Relaxed structures from a DFT study of these cases:
- the reaction O-H* + MoO2Cl2 → O-MoO2Cl* + HCl at a full inhibitor layer of acetylacetone (enol) (bound by Hacac + OH* → C5H7O2* + H2O; 3.0 per nm²), less one molecule per cell, on hydroxylated monoclinic ZrO2(-111), with 4.5 bridging OH per nm²
- MoO2Cl2 adsorbed on a full inhibitor layer of acetylacetone (enol) (bound by Hacac + OH* → C5H7O2* + H2O; 3.0 per nm²), less one molecule per cell, on hydroxylated monoclinic ZrO2(-111), with 4.5 bridging OH per nm²
- the reaction [C5H7O2]* + MoO2Cl2 → Cl* + [C5H7O2]MoO2Cl* at a full inhibitor layer of acetylacetone (enol) (bound by Hacac + OH* → C5H7O2* + H2O; 3.0 per nm²), less one molecule per cell, on hydroxylated monoclinic ZrO2(-111), with 4.5 bridging OH per nm²
- the reaction O-H* + MoO2Cl2 → O-MoO2Cl* + HCl at a full inhibitor layer of acetylacetone (enol) (bound by Hacac + OH* → C5H7O2* + H2O; 3.0 per nm²) on hydroxylated monoclinic ZrO2(-111), with 4.5 bridging OH per nm²
- the reaction [C5H7O2]* + MoO2Cl2 → Cl* + [C5H7O2]MoO2Cl* at a full inhibitor layer of acetylacetone (enol) (bound by Hacac + OH* → C5H7O2* + H2O; 3.0 per nm²) on hydroxylated monoclinic ZrO2(-111), with 4.5 bridging OH per nm²
- MoO2Cl2 adsorbed on a full inhibitor layer of acetylacetone (enol) (bound by Hacac + OH* → C5H7O2* + H2O; 3.0 per nm²) on hydroxylated monoclinic ZrO2(-111), with 4.5 bridging OH per nm²

They can include metastable forms and reference structures, such as a clean host or a free molecule. Learned potentials proposed many of the starting structures, and made any amorphous part.

A slab (C20ClH35MoO84Zr36), relaxed in r2SCAN+rVV10 with the first 45 atoms held:
177
Lattice="11.9703 0 0 -4.9808 11.1149 0 0 0 30" pbc="T T F"
H 0.136 2.003 6.001
H 6.455 5.707 6.001
H 0.808 9.414 6
H 7.439 2.711 6.131
H 1.79 6.416 6.131
H -3.862 10.115 6.135
O -0.314 2.757 6.399
O 6.005 6.461 6.4
O 0.357 10.167 6.4
O 7.946 3.331 6.665
O 2.297 7.037 6.664
O -3.355 10.739 6.665
O 10.665 0.424 7.316
O 5.014 4.129 7.315
O -0.636 7.834 7.316
O 4.149 0.677 7.63
O 8.146 0.699 7.563
Zr 9.684 2.355 7.648
O -1.501 4.382 7.631
O 2.496 4.404 7.561
Zr 4.033 6.059 7.648
O -3.155 8.109 7.562
O 4.819 8.087 7.63
Zr -1.617 9.764 7.648
Zr 3.741 2.632 8.046
Zr -1.91 6.337 8.046
Zr 4.411 10.042 8.046
Zr 6.226 0.108 8.101
Zr 0.575 3.813 8.1
Zr 6.894 7.518 8.101
O 1.751 2.014 8.175
O 8.07 5.719 8.178
O 2.42 9.424 8.178
Zr 0.501 0.4 8.405
Zr 6.821 4.106 8.405
Zr 1.17 7.811 8.405
O 5.89 2.14 8.743
O 0.24 5.845 8.743
O 6.559 9.55 8.743
O -0.659 2.231 9.026
O 5.661 5.936 9.027
O 0.01 9.641 9.027
O 8.57 3.07 9.241
O 2.919 6.775 9.241
O -2.731 10.48 9.241
O 3.796 3.026 9.989
O -1.84 6.723 9.979
O 4.485 10.442 9.967
O 6.665 0.201 10.31
O 1.04 3.896 10.324
O 7.352 7.599 10.31
O 0.249 0.323 10.544
O 6.563 4.034 10.542
O 0.906 7.716 10.551
Zr -0.076 5.733 10.849
Zr 6.229 9.441 10.836
Zr 5.526 2.06 10.872
O 4.235 0.467 11.017
O -1.404 4.168 10.996
O 4.915 7.875 11.009
Zr -0.271 2.345 11.171
Zr 8.628 3.564 11.242
Zr 6.038 6.054 11.192
Zr 0.389 9.755 11.178
Zr 2.968 7.262 11.266
Zr -2.675 10.971 11.262
O 9.757 1.737 11.445
O 4.103 5.451 11.441
O -1.558 9.137 11.438
Zr 8.42 0.161 11.525
Zr 2.807 3.861 11.609
Zr -2.867 7.559 11.551
O 2.458 9.295 11.831
O 1.791 1.875 11.895
O 8.114 5.576 11.865
O 7.311 2.004 12.059
O 1.661 5.689 12.118
O -3.997 9.399 12.08
O -1.144 6.555 12.432
O 5.179 10.279 12.398
O 4.532 2.904 12.475
O -0.198 2.923 13.199
O 6.163 6.612 13.231
O 0.452 10.255 13.197
O 8.995 3.653 13.436
O 3.327 7.406 13.429
O -2.303 11.052 13.447
O 8.111 0.083 13.611
O 2.456 3.767 13.703
O -3.181 7.481 13.659
O 0.211 0.229 14.015
Zr 1.559 1.763 14.014
Zr 7.852 5.468 13.984
Zr 2.201 9.184 13.974
O 6.568 3.892 14.063
O 0.867 7.589 14.073
Zr 7.688 2.059 14.198
Zr -3.576 9.489 14.223
Zr 2.071 5.775 14.315
Zr 5.251 10.749 14.321
Zr -1.088 7.025 14.366
Zr 4.574 3.376 14.519
O 4.16 5.417 14.74
O 5.829 1.519 14.77
Zr -1.311 3.591 14.756
Zr 4.978 7.352 14.815
O 6.518 8.965 14.811
Zr -0.621 11.011 14.849
O 9.787 1.578 14.89
O 0.136 5.232 14.874
O -1.549 8.975 14.946
O 4.005 9.248 15.041
O 3.327 1.755 15.077
O -2.35 5.465 15.095
O 1.204 10.012 15.611
O 0.411 2.582 15.746
O 6.794 6.113 15.798
O 2.578 7.094 16.021
O -3.152 10.698 16.043
O 8.289 3.039 16.161
O 2.375 4.37 16.322
H 1.455 10.169 16.522
O 5.219 3.698 16.587
H 0.159 8.309 16.679
H 0.217 6.562 17.029
O 5.034 7.686 17.027
H 11.593 0.523 17.051
H 6.438 1.456 17.1
C 7.071 6.034 17.071
H -2.875 6.601 17.124
C 2.1 7.572 17.105
H 6.472 9.872 17.119
O -0.607 11.008 17.084
Mo 1.139 3.538 17.179
H 7.969 7.956 17.16
H 7.932 0.528 17.284
C 8.252 2.591 17.338
O -1.003 3.955 17.35
C 0.614 7.54 17.314
C -3.511 10.645 17.268
C 8.148 6.951 17.548
C 7.385 1.412 17.641
C 6.989 10.737 17.55
C 5.502 4.156 17.712
O 1.861 2.281 18.033
C 6.444 5.191 17.964
C 4.341 8.045 18.018
C 2.937 8.123 18.071
C -1.211 10.729 18.158
C -2.591 10.527 18.305
C 8.982 3.178 18.394
C 10.137 3.928 18.367
H 0.348 7.733 18.352
H 4.399 2.576 18.622
H 8.231 6.981 18.634
H 6.775 10.802 18.615
H 7.219 1.288 18.71
C 4.819 3.54 18.899
H 6.705 5.337 19.005
H 2.492 8.441 19.004
Cl 1.419 5.006 19.08
H 6.155 8.426 19.103
H 3.985 4.187 19.193
H 0.598 10.215 19.17
H -1.177 5.715 19.323
C 5.088 8.346 19.294
H -2.974 10.438 19.313
H 8.528 3.068 19.372
C -0.356 10.692 19.399
C -1.546 4.729 19.602
H 4.838 0.602 19.715
H 5.49 3.453 19.757
H 4.722 9.263 19.76
H 4.916 7.531 20.002
H -0.77 4.277 20.219
H 9.511 4.83 20.187
H -0.843 10.174 20.224

A slab (C20H36O82Zr36), relaxed in r2SCAN+rVV10 with the first 45 atoms held:
174
Lattice="11.9703 0 0 -4.9808 11.1149 0 0 0 27.5" pbc="T T F"
H 0.136 2.003 6.001
H 6.455 5.707 6.001
H 0.808 9.414 6
H 7.439 2.711 6.131
H 1.79 6.416 6.131
H -3.862 10.115 6.135
O -0.314 2.757 6.399
O 6.005 6.461 6.4
O 0.357 10.167 6.4
O 7.946 3.331 6.665
O 2.297 7.037 6.664
O -3.355 10.739 6.665
O 10.665 0.424 7.316
O 5.014 4.129 7.315
O -0.636 7.834 7.316
O 4.149 0.677 7.63
O 8.146 0.699 7.563
Zr 9.684 2.355 7.648
O -1.501 4.382 7.631
O 2.496 4.404 7.561
Zr 4.033 6.059 7.648
O -3.155 8.109 7.562
O 4.819 8.087 7.63
Zr -1.617 9.764 7.647
Zr 3.741 2.632 8.046
Zr -1.91 6.337 8.046
Zr 4.411 10.042 8.046
Zr 6.226 0.108 8.101
Zr 0.575 3.813 8.1
Zr 6.894 7.518 8.101
O 1.751 2.014 8.175
O 8.07 5.719 8.178
O 2.42 9.424 8.178
Zr 0.501 0.4 8.405
Zr 6.821 4.106 8.405
Zr 1.17 7.811 8.405
O 5.89 2.14 8.743
O 0.24 5.845 8.743
O 6.559 9.55 8.743
O -0.659 2.231 9.026
O 5.661 5.936 9.027
O 0.01 9.641 9.027
O 8.57 3.07 9.241
O 2.919 6.775 9.241
O -2.731 10.48 9.241
O 3.804 3.029 9.986
O -1.849 6.714 9.976
O 4.474 10.426 9.977
O 6.672 0.196 10.315
O 1.037 3.896 10.32
O 7.346 7.596 10.31
O 0.244 0.314 10.546
O 6.564 4.028 10.543
O 0.91 7.724 10.543
Zr -0.084 5.732 10.84
Zr 6.226 9.445 10.842
Zr 5.54 2.052 10.872
O 4.242 0.465 11.022
O -1.401 4.169 11.03
O 4.918 7.871 11.029
Zr -0.266 2.339 11.179
Zr 6.043 6.041 11.181
Zr 0.389 9.755 11.178
Zr 8.63 3.547 11.255
Zr 2.972 7.266 11.255
Zr -2.674 10.966 11.262
O 9.749 1.727 11.423
O 4.103 5.45 11.444
O -1.561 9.14 11.422
Zr 8.422 0.161 11.548
Zr -2.872 7.566 11.549
Zr 2.806 3.852 11.595
O 1.812 1.867 11.863
O 8.118 5.564 11.871
O 2.455 9.285 11.853
O 7.31 1.999 12.078
O 1.665 5.7 12.086
O -4.003 9.397 12.085
O -1.121 6.615 12.408
O 5.185 10.286 12.423
O 4.536 2.904 12.467
O -0.206 2.806 13.19
O 6.145 6.56 13.229
O 0.447 10.24 13.207
O 8.996 3.636 13.471
O 3.318 7.395 13.464
O -2.312 11.036 13.452
O 8.105 0.075 13.642
O -3.201 7.467 13.646
O 2.452 3.759 13.697
Zr 1.552 1.751 13.998
Zr 7.865 5.447 13.991
Zr 2.188 9.201 13.997
O 0.218 0.174 14.107
O 6.566 3.881 14.12
O 0.898 7.591 14.185
Zr -3.584 9.468 14.249
Zr 7.704 2.061 14.264
Zr 2.051 5.776 14.255
Zr -1.097 7.012 14.348
Zr 5.238 10.732 14.359
Zr 4.573 3.341 14.497
O 0.106 5.188 14.65
O 5.805 1.493 14.752
Zr -1.26 3.605 14.806
O 4.087 5.375 14.806
Zr 5.007 7.318 14.784
O 6.49 8.907 14.823
O 9.775 1.552 14.929
O -1.563 8.962 14.926
Zr -0.63 11.006 14.853
O 3.311 1.751 15.095
O -2.354 5.492 15.084
O 3.974 9.21 15.087
O 0.49 2.528 15.674
O 1.128 9.948 15.658
O 6.771 6.113 15.808
O -3.152 10.548 16.123
O 8.115 2.924 16.274
O 2.15 6.379 16.32
H 0.931 2.974 16.401
O 5.045 3.702 16.64
H 1.327 10.008 16.594
H 11.427 0.711 16.797
H -0.182 7.966 16.789
O -1.271 3.959 16.999
O 4.61 7.434 16.953
O 4.323 0.034 17.106
H 7.931 0.28 17.064
C 7.033 5.99 17.087
H -2.89 6.466 17.124
H 6.487 10.068 17.103
H 6.45 1.214 17.234
H -0.245 6.214 17.186
C 1.697 7.112 17.25
C -3.603 11.061 17.193
H 8.022 7.87 17.253
C 8.284 2.323 17.38
C 0.209 7.174 17.447
C 6.888 11.035 17.419
C 7.459 1.098 17.628
C 8.16 6.836 17.586
C 5.197 4.366 17.682
C 3.948 7.944 17.897
C 6.304 5.224 17.964
C 3.633 0.436 18.087
C 10.341 3.509 18.123
C 2.553 7.85 18.07
C 2.232 0.497 18.152
C 9.225 2.696 18.349
H 11.601 0.118 18.456
H -0.065 7.456 18.465
H 3.509 3.386 18.573
H 3.474 5.158 18.585
H 7.442 0.81 18.679
C 4.114 4.279 18.725
H 8.259 6.802 18.67
H 4.626 9.798 18.694
H 2.121 8.383 18.909
H 5.77 8.464 18.895
C 4.715 8.733 18.927
H 6.495 5.406 19.015
H 1.787 0.871 19.065
H 5.109 1.626 19.075
H 0.294 3.537 19.051
C 4.413 0.823 19.319
H 9.137 2.236 19.324
C -0.727 3.855 19.28
H -0.701 4.941 19.394
H 0.032 11.08 19.636
H 4.507 4.317 19.742
H 4.316 8.58 19.93
H 3.771 1.136 20.141
H -1.049 3.405 20.218

A slab (C20Cl2H36MoO84Zr36), relaxed in r2SCAN+rVV10 with the first 45 atoms held:
179
Lattice="11.9703 0 0 -4.9808 11.1149 0 0 0 30" pbc="T T F"
H 0.136 2.003 6.001
H 6.455 5.707 6.001
H 0.808 9.414 6
H 7.439 2.711 6.131
H 1.79 6.416 6.131
H -3.862 10.115 6.135
O -0.314 2.757 6.399
O 6.005 6.461 6.4
O 0.357 10.167 6.4
O 7.946 3.331 6.665
O 2.297 7.037 6.664
O -3.355 10.739 6.665
O 10.665 0.424 7.316
O 5.014 4.129 7.315
O -0.636 7.834 7.316
O 4.149 0.677 7.63
O 8.146 0.699 7.563
Zr 9.684 2.355 7.648
O -1.501 4.382 7.631
O 2.496 4.404 7.561
Zr 4.033 6.059 7.648
O -3.155 8.109 7.562
O 4.819 8.087 7.63
Zr -1.617 9.764 7.648
Zr 3.741 2.632 8.046
Zr -1.91 6.337 8.046
Zr 4.411 10.042 8.046
Zr 6.226 0.108 8.101
Zr 0.575 3.813 8.1
Zr 6.894 7.518 8.101
O 1.751 2.014 8.175
O 8.07 5.719 8.178
O 2.42 9.424 8.178
Zr 0.501 0.4 8.405
Zr 6.821 4.106 8.405
Zr 1.17 7.811 8.405
O 5.89 2.14 8.743
O 0.24 5.845 8.743
O 6.559 9.55 8.743
O -0.659 2.231 9.026
O 5.661 5.936 9.027
O 0.01 9.641 9.027
O 8.57 3.07 9.241
O 2.919 6.775 9.241
O -2.731 10.48 9.241
O 3.802 3.005 9.992
O -1.848 6.726 9.984
O 4.455 10.414 9.971
O 6.662 0.187 10.308
O 1.041 3.889 10.324
O 7.35 7.59 10.319
O 0.246 0.313 10.54
O 0.915 7.728 10.54
O 6.573 4.027 10.551
Zr 6.225 9.443 10.845
Zr 5.544 2.048 10.879
Zr -0.099 5.735 10.854
O -1.405 4.167 11.022
O 4.246 0.463 11.083
O 4.923 7.877 11.064
Zr -0.264 2.333 11.157
Zr 6.052 6.043 11.18
Zr 2.973 7.266 11.249
Zr 0.395 9.747 11.174
Zr 8.629 3.537 11.258
Zr -2.68 10.939 11.264
O 9.742 1.734 11.39
O 4.09 5.451 11.405
O -1.549 9.135 11.422
Zr 8.415 0.171 11.545
Zr 2.813 3.856 11.592
Zr -2.85 7.56 11.588
O 1.831 1.836 11.874
O 8.143 5.573 11.882
O 2.438 9.286 11.884
O 7.297 1.98 12.095
O 1.666 5.707 12.081
O -3.998 9.392 12.065
O -1.1 6.599 12.442
O 5.17 10.362 12.381
O 4.576 2.951 12.479
O -0.181 2.826 13.146
O 6.124 6.411 13.22
O 0.415 10.192 13.233
O 8.939 3.591 13.45
O 3.297 7.388 13.445
O -2.35 10.96 13.531
O 8.068 0.04 13.657
O 2.438 3.763 13.679
O -3.107 7.548 13.725
Zr 1.506 1.763 13.983
Zr 7.833 5.402 13.983
Zr 2.16 9.173 14.02
O 0.201 0.174 14.104
Zr 2.065 5.776 14.226
O 0.881 7.604 14.192
Zr 7.747 2 14.332
O 6.336 8.815 14.336
Zr -3.723 9.465 14.311
Zr 5.196 10.706 14.328
O 6.628 3.804 14.395
Zr -1.074 6.957 14.449
Zr 4.571 3.346 14.515
O 5.76 1.45 14.688
O 0.153 5.187 14.691
O 4.113 5.336 14.749
Zr 4.363 0.012 14.773
O 9.837 1.584 14.756
Zr -1.269 3.581 14.764
Zr 4.971 7.311 14.792
O -2.348 5.434 14.972
O 3.262 1.78 15.077
O 3.931 9.201 15.07
O -1.55 9.07 15.303
O 0.451 2.557 15.668
O 6.82 6.109 15.773
O 0.943 9.878 15.866
O 2.564 6.676 16.184
O 7.97 1.609 16.433
H 0.89 3.036 16.374
H 1.331 10.474 16.54
O -0.62 7.128 16.627
O 4.799 3.628 16.718
Cl -4.325 9.888 16.701
O 10.091 3.694 16.795
O 5.114 7.698 16.891
C 7.164 5.779 17.001
H -2.756 6.262 17.026
O -1.081 10.981 17.025
H 1.726 1.24 17.111
Mo -0.743 8.805 17.121
H 3.259 10.212 17.104
H 0.683 5.349 17.309
H 4.961 10.665 17.321
C 8.645 1.213 17.423
C 2.605 6.292 17.401
H 8.13 7.602 17.411
H 2.089 4.268 17.519
C 8.306 6.538 17.564
C 3.928 10.872 17.642
C 5.362 4.079 17.737
C 6.539 4.873 17.823
C 1.64 5.227 17.815
C 9.962 3.245 17.987
C 3.48 0.519 18.101
C 2.103 1.092 18.115
C 4.657 7.518 18.058
O 6.369 0.419 18.243
C 9.286 2.091 18.33
C 3.505 6.785 18.342
O -1.972 8.787 18.256
H 1.418 0.402 18.611
H 8.458 6.346 18.624
H 2.096 2.033 18.67
Cl 0.97 8.685 18.682
H 3.891 10.641 18.706
H 6.946 4.876 18.828
H -1.277 5.059 18.844
H 6.08 8.901 18.843
H 1.501 5.208 18.895
H 3.796 3.291 18.978
H -0.22 3.669 19.06
C 4.763 3.771 19.084
C -1.264 3.991 19.06
C 4.253 0.664 19.218
C 5.474 8.067 19.193
C 5.68 0.567 19.253
H 9.483 1.701 19.322
H 3.293 6.574 19.382
H 6.16 7.289 19.542
H 5.434 3.106 19.63
H 4.671 4.689 19.665
H -1.679 3.799 20.048
H 4.845 8.365 20.031
H 3.762 1.076 20.091
H 7.243 1.359 20.483
C 6.369 0.714 20.59
H 1.743 10.837 20.885
H 5.714 1.092 21.374

A slab (C20Cl2H36MoO84Zr36), relaxed in r2SCAN+rVV10 with the first 45 atoms held:
179
Lattice="11.9703 0 0 -4.9808 11.1149 0 0 0 30" pbc="T T F"
H 0.136 2.003 6.001
H 6.455 5.707 6.001
H 0.808 9.414 6
H 7.439 2.711 6.131
H 1.79 6.416 6.131
H -3.862 10.115 6.135
O -0.314 2.757 6.399
O 6.005 6.461 6.4
O 0.357 10.167 6.4
O 7.946 3.331 6.665
O 2.297 7.037 6.664
O -3.355 10.739 6.665
O 10.665 0.424 7.316
O 5.014 4.129 7.315
O -0.636 7.834 7.316
O 4.149 0.677 7.63
O 8.146 0.699 7.563
Zr 9.684 2.355 7.648
O -1.501 4.382 7.631
O 2.496 4.404 7.561
Zr 4.033 6.059 7.648
O -3.155 8.109 7.562
O 4.819 8.087 7.63
Zr -1.617 9.764 7.648
Zr 3.741 2.632 8.046
Zr -1.91 6.337 8.046
Zr 4.411 10.042 8.046
Zr 6.226 0.108 8.101
Zr 0.575 3.813 8.1
Zr 6.894 7.518 8.101
O 1.751 2.014 8.175
O 8.07 5.719 8.178
O 2.42 9.424 8.178
Zr 0.501 0.4 8.405
Zr 6.821 4.106 8.405
Zr 1.17 7.811 8.405
O 5.89 2.14 8.743
O 0.24 5.845 8.743
O 6.559 9.55 8.743
O -0.659 2.231 9.026
O 5.661 5.936 9.027
O 0.01 9.641 9.027
O 8.57 3.07 9.241
O 2.919 6.775 9.241
O -2.731 10.48 9.241
O 3.804 3.02 9.986
O -1.849 6.736 9.985
O 4.466 10.423 9.97
O 6.662 0.188 10.303
O 1.04 3.889 10.325
O 7.356 7.594 10.321
O 0.246 0.31 10.544
O 0.912 7.728 10.539
O 6.575 4.036 10.55
Zr 6.232 9.442 10.849
Zr 5.539 2.05 10.872
Zr -0.101 5.74 10.858
O -1.404 4.168 11.006
O 4.922 7.877 11.044
O 4.238 0.461 11.056
Zr -0.264 2.337 11.164
Zr 6.055 6.05 11.188
Zr 2.977 7.263 11.242
Zr 0.394 9.749 11.156
Zr 8.632 3.55 11.251
Zr -2.682 10.938 11.267
O 9.747 1.735 11.407
O 4.101 5.449 11.424
O -1.547 9.138 11.428
Zr 8.421 0.169 11.534
Zr 2.812 3.855 11.59
Zr -2.846 7.565 11.599
O 1.822 1.839 11.87
O 8.147 5.584 11.887
O 2.444 9.288 11.86
O 7.306 1.986 12.062
O 1.673 5.707 12.072
O -4.001 9.386 12.087
O -1.118 6.586 12.447
O 5.165 10.337 12.395
O 4.549 2.911 12.469
O -0.189 2.836 13.161
O 6.148 6.49 13.224
O 0.433 10.235 13.208
O 8.992 3.607 13.442
O 3.314 7.4 13.442
O -2.343 10.96 13.53
O 8.078 0.063 13.648
O 2.438 3.764 13.684
O -3.086 7.563 13.76
Zr 1.521 1.763 13.979
Zr 7.844 5.425 13.983
Zr 2.177 9.17 13.984
O 0.199 0.178 14.087
O 6.589 3.846 14.138
O 0.877 7.603 14.128
Zr 2.059 5.778 14.222
Zr 7.75 2.053 14.263
Zr -3.711 9.489 14.344
Zr 5.192 10.712 14.344
O 6.352 8.846 14.448
Zr 4.592 3.368 14.501
Zr -1.067 6.948 14.466
O 0.139 5.179 14.644
O 4.121 5.344 14.733
Zr 4.402 0.011 14.76
O 5.827 1.461 14.757
Zr -1.265 3.584 14.796
Zr 4.966 7.32 14.801
O 9.791 1.559 14.884
O 3.316 1.76 15.026
O -2.356 5.421 15.033
O 3.911 9.231 15.1
O -1.529 9.135 15.346
O 0.472 2.549 15.65
O 6.804 6.083 15.775
O 0.988 9.831 15.771
O 2.542 6.667 16.16
O 8.001 2.731 16.276
H 0.263 1.987 16.402
H 1.546 10.263 16.43
O -0.559 7.158 16.593
O 5.007 3.634 16.654
Cl -4.239 10.082 16.757
O 5.062 7.695 16.906
O -1.442 3.859 16.965
H 1.796 4.22 17.008
C 7.14 5.875 17.029
H 1.823 1.085 17.066
H -2.78 6.336 17.064
Mo -0.66 8.834 17.138
H 7.971 0.104 17.204
O -0.834 10.966 17.203
H 6.414 0.987 17.279
H 3.02 2.349 17.278
C 2.621 6.151 17.336
H 8.126 7.731 17.275
C 8.187 2.169 17.409
H 0.624 5.428 17.453
C 8.271 6.683 17.542
C 7.42 0.922 17.697
C 5.491 4.048 17.736
C 1.637 5.084 17.664
C 2.509 1.526 17.776
C 6.518 5.01 17.898
C 10.086 3.585 18.117
C 4.615 7.427 18.059
C 3.507 0.509 18.202
C 3.537 6.564 18.295
O -1.826 8.74 18.336
C 9.057 2.668 18.371
Cl 1.205 8.782 18.51
H 1.954 1.906 18.634
H 8.388 6.601 18.621
H 1.724 4.757 18.698
H 7.361 0.682 18.754
H 6.888 5.076 18.912
H 3.893 3.428 18.999
C 4.982 3.432 19.007
H 6.365 8.213 19.006
H 5.299 2.387 19.066
H -1.051 5.302 19.058
C 5.301 8.097 19.208
C -1.209 4.247 19.286
H 3.372 6.236 19.312
H 4.879 9.104 19.302
H 8.942 2.306 19.384
H -0.225 3.8 19.446
C 3.701 0.314 19.525
H 5.341 3.955 19.891
H 5.133 7.574 20.148
H 2.961 0.801 20.156
H -1.793 4.146 20.199
O 5.907 0.107 20.327
C -0.219 10.805 20.342
H -1.06 8.892 20.735
C -0.66 9.735 21.302
H 0.171 9.417 21.928
H -1.478 10.109 21.924

A slab (C20H36O82Zr36), relaxed in r2SCAN+rVV10 with the first 45 atoms held:
174
Lattice="11.9703 0 0 -4.9808 11.1149 0 0 0 27.5" pbc="T T F"
H 0.136 2.003 6.001
H 6.455 5.707 6.001
H 0.808 9.414 6
H 7.439 2.711 6.131
H 1.79 6.416 6.131
H -3.862 10.115 6.135
O -0.314 2.757 6.399
O 6.005 6.461 6.4
O 0.357 10.167 6.4
O 7.946 3.331 6.665
O 2.297 7.037 6.664
O -3.355 10.739 6.665
O 10.665 0.424 7.316
O 5.014 4.129 7.315
O -0.636 7.834 7.316
O 4.149 0.677 7.63
O 8.146 0.699 7.563
Zr 9.684 2.355 7.648
O -1.501 4.382 7.631
O 2.496 4.404 7.561
Zr 4.033 6.059 7.648
O -3.155 8.109 7.562
O 4.819 8.087 7.63
Zr -1.617 9.764 7.647
Zr 3.741 2.632 8.046
Zr -1.91 6.337 8.046
Zr 4.411 10.042 8.046
Zr 6.226 0.108 8.101
Zr 0.575 3.813 8.1
Zr 6.894 7.518 8.101
O 1.751 2.014 8.175
O 8.07 5.719 8.178
O 2.42 9.424 8.178
Zr 0.501 0.4 8.405
Zr 6.821 4.106 8.405
Zr 1.17 7.811 8.405
O 5.89 2.14 8.743
O 0.24 5.845 8.743
O 6.559 9.55 8.743
O -0.659 2.231 9.026
O 5.661 5.936 9.027
O 0.01 9.641 9.027
O 8.57 3.07 9.241
O 2.919 6.775 9.241
O -2.731 10.48 9.241
O 3.8 3.024 9.985
O -1.845 6.7 9.989
O 4.469 10.407 9.989
O 6.678 0.194 10.314
O 1.027 3.899 10.322
O 7.352 7.594 10.322
O 0.248 0.314 10.541
O 6.56 4.021 10.543
O 0.909 7.721 10.544
Zr 6.217 9.442 10.835
Zr 5.546 2.054 10.874
Zr -0.1 5.738 10.873
O 4.243 0.471 11.009
O -1.404 4.165 11.054
O 4.92 7.881 11.06
Zr -0.268 2.342 11.169
Zr 6.047 6.039 11.188
Zr 0.397 9.743 11.157
Zr -2.662 10.982 11.24
Zr 8.624 3.53 11.26
Zr 2.97 7.261 11.257
O 9.743 1.725 11.4
O 4.097 5.45 11.426
O -1.569 9.142 11.42
Zr 8.424 0.162 11.567
Zr 2.802 3.851 11.59
Zr -2.837 7.532 11.573
O 1.792 1.875 11.859
O 8.117 5.539 11.874
O 2.467 9.283 11.851
O 7.31 1.988 12.081
O 1.662 5.695 12.083
O -4.005 9.396 12.078
O 4.533 2.916 12.467
O -1.114 6.603 12.48
O 5.272 10.373 12.454
O -0.227 2.754 13.202
O 6.121 6.504 13.226
O 0.429 10.22 13.154
O -2.385 11.075 13.417
O 8.988 3.616 13.5
O 3.297 7.381 13.459
O 8.09 0.055 13.651
O 2.421 3.753 13.692
O -3.222 7.414 13.653
Zr 1.536 1.769 14.019
Zr 7.861 5.424 13.993
Zr 2.163 9.18 14.002
O 0.861 7.585 14.149
Zr -3.634 9.442 14.129
O 6.574 3.833 14.179
Zr 2.032 5.768 14.241
Zr 7.703 2.031 14.305
Zr 5.235 10.708 14.41
Zr 4.567 3.328 14.502
Zr -1.113 7.046 14.507
O 0.306 0.136 14.576
O 5.765 1.426 14.669
O 0.119 5.178 14.74
O 6.458 8.854 14.738
Zr -1.26 3.597 14.828
O 4.071 5.339 14.8
Zr 4.981 7.31 14.792
Zr -0.622 11.015 14.763
O 9.772 1.542 14.937
O -1.77 9.065 14.883
O 3.294 1.75 15.082
O -2.37 5.475 15.13
O 3.965 9.21 15.057
O 0.494 2.58 15.728
O 1.057 9.884 15.665
O 6.703 6.066 15.764
H 0.184 1.819 16.23
O 2.392 6.614 16.221
H 0.662 9.162 16.188
O 7.766 2.474 16.394
O 5.046 3.638 16.666
O -0.47 7.654 16.695
O -1.171 10.782 16.849
H -3.091 6.907 16.939
O 10.272 3.575 16.966
C 6.998 5.997 17.036
O 4.908 7.68 16.956
H 2.317 4.068 17.227
H 7.546 8.024 17.236
H 0.762 4.873 17.255
H 2.089 11.034 17.281
C 2.479 6.153 17.4
C 7.95 1.839 17.476
C 7.952 7.042 17.497
H 5.924 1.183 17.599
C 5.506 4.06 17.742
C 1.756 4.885 17.702
C 6.919 0.83 17.871
C 6.479 5.087 17.926
C -0.95 7.815 17.856
C -1.66 10.291 17.901
C 10.172 2.836 17.992
H -1.276 5.726 18.143
C 4.366 7.582 18.093
H -3.589 11.104 18.243
C 9.078 2.017 18.288
H 0.282 2.682 18.429
C 3.259 6.777 18.382
C -1.479 8.997 18.417
H 2.697 1.134 18.511
H 8.162 6.994 18.562
C 2.397 0.099 18.666
C -0.969 6.59 18.736
H 4.352 2.584 18.781
H 1.709 4.682 18.771
H 6.968 0.578 18.93
H 5.03 9.405 18.938
C -0.65 2.862 18.967
C 4.978 3.441 19.015
H 6.802 5.217 18.952
H 0.054 6.41 19.077
H 9.118 1.449 19.208
C 5.033 8.345 19.205
H 6.078 8.04 19.293
H -0.57 3.861 19.403
H 3.061 6.542 19.42
H -1.911 8.858 19.4
H 4.389 4.188 19.556
H -1.608 6.699 19.611
H 5.799 3.136 19.667
H -2.641 10.98 19.728
H -0.769 2.133 19.767
H 4.529 8.215 20.161
